Relaxed crystal structures

Ir2Zn3Sn5 (P4/mmm), relaxed in r2SCAN:
{"group": "P4/mmm", "cell": {"a": 3.168, "c": 20.044}, "sites": [["Ir", "2g", 0, 0, 0.1383], ["Zn", "1a", 0, 0, 0], ["Zn", "2h", 0.5, 0.5, 0.0701], ["Sn", "1d", 0.5, 0.5, 0.5], ["Sn", "2g", 0, 0, 0.3669], ["Sn", "2h", 0.5, 0.5, 0.2235]]}

Ir2Zn3Sn5 (P1), relaxed in r2SCAN:
{"group": "P1", "cell": {"a": 6.031, "b": 6.038, "c": 6.852, "alpha": 88.93, "beta": 117.92, "gamma": 90.74}, "sites": [["Ir", "1a", 0, 0, 0], ["Ir", "1a", 0.5056, 0.5069, 0.005], ["Zn", "1a", 0.374, 0.7343, 0.2535], ["Zn", "1a", 0.9129, 0.2986, 0.2057], ["Sn", "1a", 0.4235, 0.2224, 0.2704], ["Sn", "1a", 0.8839, 0.7691, 0.2702], ["Zn", "1a", 0.0654, 0.3438, 0.8128], ["Sn", "1a", 0.6475, 0.7046, 0.7108], ["Sn", "1a", 0.1676, 0.8113, 0.7485], ["Sn", "1a", 0.5557, 0.2048, 0.7391]]}

Ir2Zn3Sn5 (P-3), relaxed in r2SCAN:
{"group": "P-3", "cell": {"a": 4.559, "c": 94.238}, "sites": [["Zn", "6g", 0.6675, 0, 0.0129], ["Zn", "6g", 0.3277, -0.0013, 0.0385], ["Ir", "2c", 0, 0, 0.0636], ["Zn", "2d", "1/3", "2/3", 0.0626], ["Zn", "2d", "2/3", "1/3", 0.0617], ["Zn", "6g", 0.3383, 0.0047, 0.0861], ["Ir", "2d", "2/3", "1/3", 0.1097], ["Zn", "2d", "1/3", "2/3", 0.1082], ["Sn", "2c", 0, 0, 0.1194], ["Sn", "2d", "2/3", "1/3", 0.1391], ["Ir", "2c", 0, 0, 0.1485], ["Sn", "2d", "1/3", "2/3", 0.1579], ["Sn", "2c", 0, 0, 0.1776], ["Ir", "2d", "1/3", "2/3", 0.1869], ["Sn", "2d", "2/3", "1/3", 0.1963], ["Sn", "2d", "1/3", "2/3", 0.216], ["Ir", "2d", "2/3", "1/3", 0.2254], ["Sn", "2c", 0, 0, 0.2347], ["Sn", "2d", "2/3", "1/3", 0.2545], ["Ir", "2c", 0, 0, 0.2638], ["Sn", "2d", "1/3", "2/3", 0.2733], ["Sn", "2c", 0, 0, 0.2929], ["Ir", "2d", "1/3", "2/3", 0.3025], ["Sn", "2d", "2/3", "1/3", 0.3119], ["Sn", "2d", "1/3", "2/3", 0.3312], ["Ir", "2d", "2/3", "1/3", 0.3421], ["Sn", "2c", 0, 0, 0.3491], ["Sn", "2d", "2/3", "1/3", 0.3713], ["Sn", "2d", "1/3", "2/3", 0.3833], ["Sn", "2d", "1/3", "2/3", 0.4133], ["Sn", "2c", 0, 0, 0.4239], ["Sn", "2c", 0, 0, 0.4541], ["Sn", "2d", "2/3", "1/3", 0.4646], ["Sn", "2d", "2/3", "1/3", 0.4947]]}

Ir2Zn3Sn5 (P-3m1), relaxed in r2SCAN:
{"group": "P-3m1", "cell": {"a": 4.397, "c": 107.043}, "sites": [["Zn", "2d", "2/3", "1/3", 0.0057], ["Ir", "2d", "1/3", "2/3", 0.018], ["Zn", "2c", 0, 0, 0.0172], ["Zn", "2d", "2/3", "1/3", 0.0289], ["Sn", "2d", "1/3", "2/3", 0.0433], ["Ir", "2d", "2/3", "1/3", 0.053], ["Sn", "2c", 0, 0, 0.0629], ["Zn", "2d", "2/3", "1/3", 0.077], ["Ir", "2c", 0, 0, 0.0884], ["Zn", "2d", "1/3", "2/3", 0.0885], ["Zn", "2d", "2/3", "1/3", 0.1], ["Sn", "2c", 0, 0, 0.1139], ["Ir", "2d", "2/3", "1/3", 0.124], ["Sn", "2d", "1/3", "2/3", 0.1339], ["Zn", "2d", "2/3", "1/3", 0.1478], ["Ir", "2d", "1/3", "2/3", 0.1594], ["Zn", "2c", 0, 0, 0.1594], ["Zn", "2d", "2/3", "1/3", 0.1709], ["Sn", "2d", "1/3", "2/3", 0.185], ["Ir", "2d", "2/3", "1/3", 0.1947], ["Sn", "2c", 0, 0, 0.205], ["Zn", "2d", "2/3", "1/3", 0.2188], ["Ir", "2c", 0, 0, 0.2304], ["Zn", "2d", "1/3", "2/3", 0.2301], ["Zn", "2d", "2/3", "1/3", 0.2421], ["Sn", "2c", 0, 0, 0.2554], ["Ir", "2d", "2/3", "1/3", 0.2671], ["Sn", "2d", "1/3", "2/3", 0.2731], ["Sn", "2d", "2/3", "1/3", 0.2928], ["Sn", "2c", 0, 0, 0.3042], ["Sn", "2c", 0, 0, 0.3305], ["Sn", "2d", "1/3", "2/3", 0.3408], ["Sn", "2d", "1/3", "2/3", 0.3671], ["Sn", "2d", "2/3", "1/3", 0.3773], ["Sn", "2d", "2/3", "1/3", 0.4037], ["Sn", "2c", 0, 0, 0.4138], ["Sn", "2c", 0, 0, 0.4401], ["Sn", "2d", "1/3", "2/3", 0.4503], ["Sn", "2d", "1/3", "2/3", 0.4767], ["Sn", "2c", 0, 0, 0.4869]]}

Ir2Zn3Sn5 (P3), relaxed in r2SCAN:
{"group": "P3", "cell": {"a": 4.583, "c": 83.53}, "sites": [["Ir", "1a", 0, 0, 0], ["Zn", "1b", "1/3", "2/3", 0.9977], ["Zn", "1c", "2/3", "1/3", 0.9966], ["Zn", "3d", 0.3353, 0.0013, 0.0255], ["Ir", "1c", "2/3", "1/3", 0.052], ["Zn", "1a", 0, 0, 0.0532], ["Zn", "1b", "1/3", "2/3", 0.051], ["Zn", "3d", 0.3364, -0.0003, 0.0784], ["Ir", "1b", "1/3", "2/3", 0.1049], ["Zn", "1a", 0, 0, 0.1037], ["Zn", "1c", "2/3", "1/3", 0.1057], ["Zn", "3d", 0.3297, -0.0013, 0.1311], ["Ir", "1a", 0, 0, 0.1578], ["Zn", "1b", "1/3", "2/3", 0.1582], ["Zn", "1c", "2/3", "1/3", 0.1563], ["Zn", "3d", 0.337, 0.0051, 0.1838], ["Ir", "1c", "2/3", "1/3", 0.2102], ["Zn", "1b", "1/3", "2/3", 0.2086], ["Sn", "1a", 0, 0, 0.2209], ["Sn", "1c", "2/3", "1/3", 0.2431], ["Ir", "1a", 0, 0, 0.2537], ["Sn", "1b", "1/3", "2/3", 0.2639], ["Sn", "1a", 0, 0, 0.2863], ["Ir", "1b", "1/3", "2/3", 0.2967], ["Sn", "1c", "2/3", "1/3", 0.3071], ["Sn", "1b", "1/3", "2/3", 0.3294], ["Ir", "1c", "2/3", "1/3", 0.3398], ["Sn", "1a", 0, 0, 0.3502], ["Sn", "1c", "2/3", "1/3", 0.3726], ["Ir", "1a", 0, 0, 0.3829], ["Sn", "1b", "1/3", "2/3", 0.3932], ["Sn", "1a", 0, 0, 0.4156], ["Ir", "1b", "1/3", "2/3", 0.4259], ["Sn", "1c", "2/3", "1/3", 0.4363], ["Sn", "1b", "1/3", "2/3", 0.4587], ["Ir", "1c", "2/3", "1/3", 0.469], ["Sn", "1a", 0, 0, 0.4793], ["Sn", "1c", "2/3", "1/3", 0.5019], ["Ir", "1a", 0, 0, 0.512], ["Sn", "1b", "1/3", "2/3", 0.5226], ["Sn", "1a", 0, 0, 0.5449], ["Ir", "1b", "1/3", "2/3", 0.5554], ["Sn", "1c", "2/3", "1/3", 0.566], ["Sn", "1b", "1/3", "2/3", 0.5878], ["Ir", "1c", "2/3", "1/3", 0.5998], ["Sn", "1a", 0, 0, 0.6078], ["Sn", "1c", "2/3", "1/3", 0.6327], ["Sn", "1b", "1/3", "2/3", 0.646], ["Sn", "1b", "1/3", "2/3", 0.68], ["Sn", "1a", 0, 0, 0.6918], ["Sn", "1a", 0, 0, 0.7258], ["Sn", "1c", "2/3", "1/3", 0.7376], ["Sn", "1c", "2/3", "1/3", 0.7716], ["Sn", "1b", "1/3", "2/3", 0.7833], ["Sn", "1b", "1/3", "2/3", 0.8173], ["Sn", "1a", 0, 0, 0.8291], ["Sn", "1a", 0, 0, 0.8631], ["Sn", "1c", "2/3", "1/3", 0.8748], ["Sn", "1c", "2/3", "1/3", 0.9088], ["Sn", "1b", "1/3", "2/3", 0.9207], ["Sn", "1b", "1/3", "2/3", 0.9546], ["Sn", "1a", 0, 0, 0.9684]]}

Ir2Zn3Sn5 (P21), relaxed in r2SCAN:
{"group": "P2_1", "cell": {"a": 9.22, "b": 6.705, "c": 6.672, "beta": 93.16}, "sites": [["Ir", "2a", 0.0761, 0.615, 0.2621], ["Ir", "2a", 0.4299, 0.393, 0.7747], ["Sn", "2a", 1.0225, 0.969, 0.3962], ["Zn", "2a", 0.4929, 0.1272, 0.5157], ["Sn", "2a", 0.0204, 0.2661, 0.088], ["Sn", "2a", 0.6247, 0.6743, 0.8812], ["Zn", "2a", 0.7494, 0.1857, 0.3506], ["Zn", "2a", 0.7245, 0.8844, 0.57], ["Sn", "2a", 0.7737, 0.5803, 0.2581], ["Sn", "2a", 0.6686, 0.1619, 0.9137]]}

Ir2Zn3Sn5 (C2/c), relaxed in r2SCAN:
{"group": "C2/c", "cell": {"a": 9.518, "b": 9.516, "c": 9.263, "beta": 92.13}, "sites": [["Ir", "8f", 0.2492, 0.0858, 0.3287], ["Zn", "4e", 0, 0.5855, 0.25], ["Zn", "8f", 0.2402, 0.4676, 0.9325], ["Sn", "4e", 0, 0.9666, 0.25], ["Sn", "8f", 0.0835, 0.2336, 0.5135], ["Sn", "8f", 0.1578, 0.3145, 0.1785]]}

Ir2Zn3Sn5 (C2/c), no spin, relaxed in r2SCAN:
{"group": "C2/c", "cell": {"a": 9.518, "b": 9.518, "c": 9.261, "beta": 87.89}, "sites": [["Ir", "8f", 0.251, 0.0859, 0.3287], ["Sn", "4e", 0, 0.4665, 0.25], ["Zn", "8f", 0.2595, 0.4676, 0.9325], ["Zn", "4e", 0, 1.0848, 0.25], ["Sn", "8f", 0.0834, 0.2661, 0.4863], ["Sn", "8f", 0.3421, 0.3146, 0.1784]]}
